Relaxed structures: amorphous Ge18Te49Se33

A learned potential made each cell by melting and quenching, and DFT then relaxed it at 0 K.

A cell of the glass, with its volume free (18 Ge, 33 Se and 49 Te atoms), relaxed in r2SCAN+rVV10:
100
Lattice="15.0242 0 0 0 15.0242 0 0 0 15.0242" pbc="T T T"
Se 11.065 0.944 0.195
Te 0.647 9.682 0.231
Ge 6.813 1.748 0.26
Te 7.912 8.823 0.346
Ge 8.856 5.009 0.446
Se 11.863 12.595 0.507
Te 12.972 4.625 0.777
Se 8.545 2.872 1.48
Te 13.432 8.687 1.529
Te 8.621 13.246 1.615
Te 4.185 3.774 1.698
Te 4.241 9.24 1.679
Te 5.071 1.219 2.163
Te 10.463 6.205 2.209
Te 2.693 6.961 2.191
Te 6.079 12.455 2.266
Te 2.264 11.117 2.435
Te 0.938 0.619 3.034
Se 12.953 10.282 3.443
Te 14.799 13.243 3.471
Te 0.275 4.459 3.628
Te 5.164 5.452 3.744
Te 9.369 10.086 3.775
Te 8.91 14.949 3.831
Te 8.603 7.339 4.011
Te 11.595 14.344 4.016
Te 13.788 2.238 4.138
Te 7.575 4.154 4.451
Te 1.334 8.155 4.548
Te 6.871 10.922 4.531
Te 3.55 11.833 4.95
Te 3.809 2.326 5.192
Te 11.245 4.009 5.185
Te 12.753 6.562 5.479
Te 13.889 9.389 5.721
Te 1.968 4.45 5.969
Te 3.448 9.207 5.956
Te 11.404 12.374 5.982
Te 0.664 12.551 6.301
Ge 7.187 3.762 6.998
Te 10.822 7.793 7.015
Te 0.799 0.547 7.073
Te 7.931 12.779 7.139
Se 7.094 1.382 7.218
Te 3.52 0.755 7.378
Se 0.56 3.263 7.606
Se 5.062 4.634 7.623
Ge 10.841 3.672 7.714
Te 13.288 13.301 7.732
Se 7.019 7.866 7.972
Se 10.881 1.353 8.193
Te 1.19 10.097 8.279
Te 5.72 11.598 8.278
Se 8.822 4.76 8.383
Ge 8.658 0.999 8.99
Ge 5.617 6.38 9.12
Se 12.484 4.59 9.162
Ge 11.905 6.91 9.221
Te 9.706 10.436 9.364
Te 13.662 10.373 9.36
Se 8.764 13.727 9.437
Ge 7.182 9.741 9.466
Se 3.453 7.158 9.731
Se 13.944 7.869 10.025
Te 3.474 10.93 10.518
Te 1.688 13.454 10.52
Se 5.019 0.634 10.615
Te 0.61 1.023 10.819
Se 8.509 2.264 10.984
Se 2.897 3.49 10.951
Se 0.814 4.585 11.047
Se 10.303 6.808 10.989
Se 6.313 5.421 11.185
Ge 3.949 5.567 11.488
Ge 10.195 9.075 11.548
Se 6.386 9.119 11.622
Se 11.581 13.749 11.87
Te 1.712 9.408 12.023
Ge 3.763 14.125 11.993
Ge 6.648 1.389 12.162
Se 12.78 2.304 12.345
Se 4.921 12.102 12.366
Se 12.077 9.938 12.673
Ge 8.299 9.613 12.955
Te 0.44 11.652 13.125
Se 8.669 11.924 13.349
Ge 1.039 0.952 13.378
Se 9.861 4.511 13.386
Ge 0.89 4.871 13.402
Ge 12.504 0.187 13.477
Ge 11.099 12.004 13.459
Se 5.824 3.132 13.628
Te 3.032 6.354 13.82
Se 13.897 6.09 13.94
Se 7.297 14.89 13.887
Se 3.156 0.066 14.047
Ge 11.527 3.049 14.202
Se 14.544 14.446 14.452
Se 1.073 2.93 14.756
Te 6.72 6.398 14.935

A cell of the glass, with its volume free (18 Ge, 33 Se and 49 Te atoms), relaxed in r2SCAN+rVV10:
100
Lattice="15.0905 0 0 0 15.0905 0 0 0 15.0905" pbc="T T T"
Te 5.335 9.997 0.027
Ge 10.111 0.036 0.394
Te 1.035 2.599 0.361
Se 9.036 8.165 0.421
Se 12.006 1.508 0.643
Te 6.869 12.175 0.594
Te 3.023 11.3 0.804
Se 10.623 12.87 0.834
Te 7.457 4.047 1.138
Te 10.691 5.974 1.231
Te 14.655 9.79 1.174
Se 14.707 13.817 1.269
Ge 4.997 3.383 1.632
Se 8.166 0.328 1.726
Te 12.959 4.285 1.974
Te 3.712 5.62 1.994
Te 11.934 9.962 1.95
Te 3.163 14.873 2.727
Te 1.628 4.074 2.828
Te 14.318 6.378 3.289
Te 6.109 12.426 3.323
Ge 14.286 12.692 3.306
Se 0.523 10.666 3.39
Te 5.051 1.652 3.642
Ge 9.024 1.201 3.748
Te 7.784 8.605 3.741
Se 11.385 1.041 3.85
Te 7.94 3.63 3.852
Se 12.201 11.66 3.865
Te 12.131 7.76 4.328
Te 5.354 9.737 4.406
Te 8.621 12.35 4.423
Te 11.878 3.457 4.774
Se 14.611 14.279 4.999
Ge 1.972 14.385 5.031
Se 2.25 8.038 5.262
Te 4.638 4.904 5.605
Te 8.108 14.811 5.702
Te 2.582 11.923 5.844
Te 9.003 8.852 6.219
Te 4.458 7.562 6.48
Te 12.194 6.108 6.607
Se 2.571 0.856 6.719
Te 9.375 6.198 6.794
Te 0.306 7.506 6.88
Te 13.869 9.912 7
Te 8.064 2.595 7.188
Te 11.397 12.019 7.285
Se 13.907 2.07 7.4
Te 11.106 2.848 7.598
Te 11.085 14.831 7.845
Te 5.501 3.666 7.888
Se 3.852 12.563 7.954
Te 0.204 4.028 8.268
Ge 2.505 14.421 8.555
Se 7.017 10.642 8.776
Se 6.929 14.411 8.817
Se 0.29 13.763 9.073
Ge 14.281 0.769 9.455
Te 7.129 6.622 9.491
Se 10.416 8.794 9.509
Se 2.236 6.378 9.582
Ge 14.306 9.791 9.555
Ge 10.985 11.103 9.652
Se 1.531 10.261 9.853
Ge 8.108 8.954 10.074
Ge 7.465 12.507 10.131
Se 12.118 0.052 10.171
Se 13.729 7.559 10.185
Te 8.845 2.757 10.455
Se 3.316 0.335 10.564
Ge 5.668 15.001 10.728
Se 13.068 11.397 10.798
Te 0.309 2.592 10.968
Ge 2.225 8.326 11.001
Se 9.663 12.512 11.033
Te 6.242 2.404 11.28
Te 3.511 4.954 11.273
Ge 5.389 6.742 11.454
Se 4.442 8.936 11.531
Se 6.092 12.999 12.015
Se 10.011 6.204 12.28
Se 7.866 9.541 12.361
Ge 14.168 7.503 12.513
Se 0.556 11.788 12.902
Te 0.203 0.624 13.15
Te 9.694 2.999 13.119
Te 9.106 0.277 13.151
Se 13.577 5.308 13.2
Se 1.293 7.948 13.153
Te 12.737 1.887 13.29
Ge 8.325 7.458 13.429
Se 6.324 6.156 13.569
Se 12.522 8.755 13.767
Te 11.877 12.339 13.795
Te 2.726 13.134 13.871
Ge 11.671 6.496 13.991
Te 3.726 2.281 14.608
Ge 14.275 12.125 14.731
Te 5.025 14.827 15.021

A cell of the glass, with its volume free (18 Ge, 33 Se and 49 Te atoms), relaxed in r2SCAN+rVV10:
100
Lattice="15.0272 0 0 0 15.0272 0 0 0 15.0272" pbc="T T T"
Te 13.153 8.563 0.275
Te 9.697 10.542 0.519
Ge 2.175 12.298 0.617
Te 2.095 5.689 0.692
Se 1.69 1.541 0.772
Te 13.519 3.595 0.774
Se 14.952 13.075 0.864
Se 2.304 10.09 1.482
Te 9.551 1.474 1.678
Te 8.868 4.513 1.691
Se 3.64 13.768 1.785
Te 5.63 7.467 1.878
Se 10.544 14.039 2.233
Te 6.395 0.937 2.686
Ge 12.7 8.229 2.835
Se 6.811 13.104 2.812
Te 6.296 3.874 2.91
Ge 9.137 9.661 2.919
Se 14.162 6.322 3.074
Se 10.418 7.7 3.421
Te 11.503 2.233 3.56
Te 3.539 2.679 3.591
Te 6.648 9.364 3.614
Ge 8.946 13.272 3.788
Te 2.396 10.904 3.91
Te 2.647 5.269 4.002
Se 13.353 10.155 4.125
Te 13.833 14.746 4.445
Se 10.493 4.378 4.462
Se 9.871 11.218 4.579
Se 13.993 3.103 4.872
Te 1.54 14.335 4.868
Te 0.504 9.396 5.177
Ge 6.435 0.266 5.289
Ge 14.196 5.499 5.348
Se 4.895 13.469 5.526
Te 8.217 3.557 5.611
Se 8.735 14.72 5.671
Te 2.102 1.666 6.212
Te 1.526 5.555 6.538
Ge 13.589 1.336 6.564
Se 5.788 6.395 6.569
Se 12.567 6.659 6.569
Te 12.757 12.419 6.596
Te 8.318 6.843 6.671
Te 5.718 2.287 6.848
Se 3.699 9.293 7.223
Se 11.387 1.154 7.483
Te 8.159 9.473 7.527
Te 3.961 14.16 7.858
Te 12.417 4.629 8.195
Te 12.401 10.24 8.254
Ge 11.523 13.923 8.348
Te 0.373 1.118 8.385
Te 7.986 2.676 8.401
Ge 4.974 7.673 8.422
Se 1.179 11.994 8.562
Se 0.477 8.171 8.81
Te 9.018 13.353 8.895
Ge 3.172 10.769 9.027
Se 4.973 12.314 9.268
Ge 14.701 10.343 9.447
Se 3.622 6.151 9.705
Te 6.886 8.715 9.857
Se 3.234 1.229 10.113
Te 14.313 5.446 10.079
Te 10.521 7.154 10.096
Se 13.001 13.939 10.232
Ge 2.012 7.71 10.598
Te 9.265 4.633 10.669
Te 13.143 2.887 10.818
Se 3.161 9.714 11.162
Ge 9.201 12.654 11.402
Se 12.564 6.971 11.457
Te 5.898 1.705 11.604
Se 10.631 10.768 11.621
Ge 12.618 12.083 11.699
Se 14.474 10.62 11.834
Ge 2.199 1.308 12.158
Te 6.865 11.828 12.185
Se 0.799 6.889 12.368
Se 1.499 3.558 12.462
Te 11.175 3.765 12.455
Se 0.536 14.696 12.472
Te 4.917 7.185 12.849
Te 10.181 14.644 12.792
Te 7.923 2.047 13.511
Se 3.185 12.34 13.497
Te 4.281 1.316 13.86
Te 12.169 13.2 14.036
Te 7.881 4.824 14.119
Te 8.767 8.284 14.283
Te 11.223 6.804 14.612
Ge 0.046 0.155 14.748
Te 4.665 5.16 14.724
Te 5.599 9.201 14.683
Ge 4.726 13.758 14.653
Se 12.942 1.261 14.815
Ge 0.895 3.599 14.77
Te 7.116 12.669 14.838

A cell of the glass, with its volume free (18 Ge, 33 Se and 49 Te atoms), relaxed in r2SCAN+rVV10:
100
Lattice="14.9333 0 0 0 14.9333 0 0 0 14.9333" pbc="T T T"
Te 12.421 0.899 0.144
Te 7.789 13.629 0.056
Te 6.869 3.518 0.47
Se 3.608 7.439 0.456
Ge 12.096 8.081 0.485
Te 2.087 11.122 0.763
Te 7.881 7.708 0.87
Te 10.524 4.56 1.068
Se 12.855 10.237 1.064
Se 0.335 14.653 1.373
Ge 3.861 12.901 1.67
Te 9.753 13.185 1.975
Te 6.453 1.704 2.502
Se 5.873 12.077 2.53
Te 11.102 6.95 2.663
Se 2.73 2.759 2.931
Se 0.293 7.703 2.958
Ge 14.144 9.811 3.021
Ge 1.678 0.64 3.133
Te 9.509 1.311 3.136
Te 14.368 4.128 3.113
Te 5.346 5.709 3.055
Se 0.581 11.685 3.065
Te 8.099 8.968 3.352
Te 12.201 0.513 3.776
Se 3.288 13.941 3.751
Ge 13.484 6.4 3.934
Te 5.384 9.535 3.899
Te 9.509 3.977 4.175
Ge 5.818 3.482 4.365
Te 8.56 12.301 4.352
Se 12.572 9.874 4.813
Se 0.462 0.689 5.188
Te 2.624 11.037 5.282
Te 3.618 2.504 5.358
Ge 14.354 2.819 5.352
Te 4.85 7.02 5.414
Te 6.955 14.27 5.482
Te 11.898 1.966 6.069
Te 7.649 3.723 6.224
Te 8.454 7.167 6.162
Se 1.326 9.009 6.211
Se 12.962 6.886 6.269
Se 14.619 12.54 6.44
Ge 14.243 10.224 6.564
Te 12.085 12.957 6.838
Se 0.6 3.892 7.098
Te 9.827 9.386 7.093
Te 9.017 14.8 7.279
Te 7.598 10.9 7.441
Te 4.387 11.359 7.427
Ge 13.691 5.184 7.779
Se 5.612 1.553 7.944
Te 12.522 0.2 8.338
Se 3.709 4.947 8.449
Se 2.235 14.576 8.441
Se 11.762 3.925 8.494
Se 13.327 9.499 8.647
Se 7.904 6.182 8.669
Ge 7.87 1.708 8.991
Te 4.66 7.318 9.041
Te 2.468 12.123 9.24
Ge 4.184 0.461 9.502
Te 2.334 8.797 9.702
Se 14.311 6.049 9.89
Te 6.62 9.793 9.949
Se 13.938 11.345 10.001
Se 9.976 11.568 10.103
Te 8.722 8.055 10.167
Ge 4.156 4.168 10.646
Ge 12.775 4.353 10.63
Se 5.322 13.584 10.569
Se 3.328 1.978 11.139
Te 9.887 14.126 11.24
Te 6.696 4.314 11.296
Ge 11.923 11.158 11.335
Te 7.218 0.269 11.37
Se 13.81 2.369 11.443
Te 10.914 5.406 12.043
Se 12.165 8.915 12.012
Se 9.882 1.838 12.14
Se 2.751 5.47 12.067
Te 0.831 14.253 12.339
Te 2.333 8.76 12.474
Te 6.508 6.74 12.719
Se 12.045 12.861 13.01
Te 3.637 11.099 13.098
Te 7.601 11.44 13.356
Ge 13.681 2.803 13.792
Te 10.184 8.636 13.761
Te 14.506 12.281 13.78
Ge 4.316 5.876 13.853
Ge 12.323 4.875 14.135
Se 4.505 3.557 14.45
Ge 1.698 0.531 14.495
Se 10.057 1.848 14.497
Te 5.86 9.488 14.566
Te 1.183 3.104 14.657
Se 13.844 6.603 14.693
Te 4.214 14.775 14.784

A cell of the glass, with its volume free (18 Ge, 33 Se and 49 Te atoms), relaxed in r2SCAN+rVV10:
100
Lattice="15.0567 0 0 0 15.0567 0 0 0 15.0567" pbc="T T T"
Te 0.194 3.866 0.616
Te 10.044 14.084 0.731
Se 11.191 3.301 0.887
Te 12.526 10.676 0.858
Se 14.765 11.828 1.183
Te 7.452 13.052 1.354
Te 1.828 8.501 1.491
Te 4.508 11.768 1.506
Se 7.623 5.896 1.587
Ge 9.059 7.737 1.729
Se 2.081 2.155 1.859
Ge 13.269 2.758 1.997
Ge 3.885 3.83 2.037
Te 6.096 0.262 2.169
Te 13.534 0.19 2.299
Se 8.449 10 2.273
Se 11.187 7.08 2.602
Ge 10.837 4.719 2.841
Ge 3.468 9.868 2.951
Se 3.001 5.69 3.268
Te 14.912 7.873 3.462
Te 8.397 4.352 3.665
Se 5.235 2.982 3.85
Se 5.208 8.435 3.831
Te 9.702 0.567 3.927
Se 12.797 3.975 4.022
Se 4.915 14.272 4.175
Te 7.051 10.078 4.414
Se 2.172 11.249 4.424
Te 1.281 2.322 4.522
Ge 3.292 3.941 4.876
Se 11.69 12.034 5.001
Ge 0.979 9.379 5.251
Te 13.419 0.577 5.537
Ge 11.135 14.266 5.557
Se 0.046 13.737 5.909
Te 9.189 2.498 6.044
Te 9.298 8.504 5.964
Te 6.715 14.014 5.951
Te 13.361 6.562 6.12
Te 6.274 5.858 6.409
Ge 13.521 12.066 6.508
Te 2.513 7.981 6.774
Se 14.293 9.877 6.785
Te 6.768 1.467 7.101
Te 0.88 3.151 7.38
Te 3.497 4.401 7.406
Te 11.182 6.992 7.63
Se 9.88 14.376 7.584
Te 7.173 8.163 7.691
Se 3.466 14.934 7.754
Te 8.131 4.477 8.16
Te 5.379 11.463 8.183
Se 1.476 11.757 8.818
Ge 1.889 1.272 8.894
Ge 2.265 9.484 8.893
Se 13.073 12.17 8.851
Te 12.57 3.397 8.971
Ge 3.497 12.979 9.152
Ge 10.934 13.048 9.261
Se 0.08 0.041 9.73
Te 9.964 2.56 9.928
Te 11.571 8.829 9.905
Te 4.612 9.485 10.014
Te 5.553 5.44 10.098
Te 9.289 11.182 10.059
Te 1.402 6.137 10.227
Se 0.59 8.538 10.303
Se 3.086 2.763 10.37
Te 7.583 13.432 10.457
Te 14.136 2.094 10.901
Se 11.477 14.464 11.093
Te 7.134 1.995 11.297
Te 10.055 6.957 11.282
Se 7.723 8.077 11.393
Se 3.747 13.775 11.411
Te 12.773 4.926 11.789
Te 3.608 6.565 11.834
Te 7.244 4.662 12.105
Ge 9.377 14.071 12.208
Se 14.973 12.581 12.279
Te 1.849 2.591 12.612
Te 10.665 3.176 12.611
Ge 2.222 12.615 12.824
Se 2.665 10.303 13.235
Se 6.634 11.121 13.206
Te 12.908 9.618 13.419
Ge 7.47 8.922 13.615
Te 8.448 0.983 13.683
Te 14.779 7.687 13.835
Se 10.059 12.441 13.818
Te 4.085 1.763 13.971
Ge 4.75 10.322 14.398
Ge 14.856 13.456 14.497
Te 13.019 5.68 14.584
Se 9.605 8.505 14.58
Se 13.282 0.126 14.67
Se 5.514 8.07 14.742
Te 5.151 4.132 14.826
Se 2.121 13.995 14.773

A cell of the glass, with its volume free (18 Ge, 33 Se and 49 Te atoms), relaxed in r2SCAN+rVV10:
100
Lattice="15.0296 0 0 0 15.0296 0 0 0 15.0296" pbc="T T T"
Se 14.745 0.295 0.091
Te 1.981 2.727 0.173
Se 3.533 13.94 0.546
Ge 4.478 3.369 0.568
Te 12.066 4.6 0.745
Ge 2.423 10.609 0.681
Ge 8.429 12.669 0.704
Se 0.264 11.623 0.766
Se 8.622 3.056 0.941
Se 0.949 4.917 0.944
Ge 1.202 13.763 1.081
Te 11.878 7.292 1.305
Se 14.332 8.027 1.286
Se 4.71 5.555 1.484
Ge 7.272 1.199 1.561
Se 12.054 1.264 1.625
Se 10.442 12.691 1.967
Se 5.06 1.753 2.221
Se 6.997 11.526 2.271
Ge 10 2.088 2.635
Ge 2.605 5.358 2.582
Te 8.326 7.499 2.832
Se 3.186 10.524 2.948
Ge 12.548 4.245 3.316
Se 1.362 14.3 3.393
Se 8.475 0.451 3.457
Te 13.763 1.928 3.506
Ge 9.038 11.509 3.542
Se 2.007 7.334 3.736
Ge 3.044 12.688 3.922
Te 10.185 9.204 3.951
Te 5.42 13.826 4.047
Se 10.465 3.637 4.356
Se 2.556 3.779 4.365
Te 13.33 6.483 4.392
Te 14.328 10.665 4.692
Te 12.263 14.311 4.705
Se 6.178 4.829 4.765
Ge 7.772 6.55 5.18
Se 4.579 8.28 5.443
Se 4.191 0.559 5.494
Ge 1.893 5.771 5.537
Te 6.281 11.181 5.669
Te 11.952 11.675 5.713
Se 8.526 12.386 5.727
Se 2.764 12.062 6.2
Se 14.696 5.599 6.398
Te 9.78 5.754 6.638
Te 6.767 8.515 6.757
Te 7.152 1.514 6.889
Te 0.339 9.374 6.878
Te 14.425 2.257 7.056
Te 5.809 3.935 7.125
Ge 3.846 13.971 7.234
Te 13.489 14.729 7.203
Te 3.474 6.668 7.423
Te 12.412 8.679 7.64
Te 9.589 2.223 8.108
Te 9.753 7.877 8.401
Te 6.043 13.814 8.712
Se 2.1 14.727 8.691
Te 10.425 14.712 8.746
Te 12.632 3.677 8.778
Te 0.445 11.342 9.098
Te 1.99 4.729 9.258
Te 9.606 11.359 9.787
Te 13.501 7.386 9.88
Te 4.644 11.761 9.988
Te 5.925 7.137 10.154
Te 10.137 5.012 10.414
Te 3.27 2.26 10.589
Se 6.548 4.746 10.632
Ge 0.113 9.28 10.661
Ge 2.994 13.667 10.684
Se 2.375 8.519 10.762
Te 8.632 13.931 10.816
Te 14.691 0.392 11.194
Te 13.762 3.068 11.237
Te 11.915 11.281 11.163
Te 7.94 1.788 11.331
Ge 2.02 6.251 11.348
Se 0.964 12.831 11.61
Ge 4.719 3.928 11.968
Se 4.129 0.154 12.082
Te 10.215 2.892 12.271
Te 10.724 7.045 12.285
Te 6.701 8.485 12.517
Te 14.782 5.989 12.661
Se 14.643 10.096 12.88
Se 3.643 5.749 13.001
Te 13.26 13.995 13.305
Te 8.463 11.122 13.615
Te 8.374 6.72 13.714
Te 11.046 10.274 13.674
Se 5.918 2.889 13.777
Te 10.797 14.891 13.843
Ge 0.208 8.15 14.117
Te 3.91 11.934 14.07
Se 7.375 14.61 14.81
Se 2.466 8.358 14.964
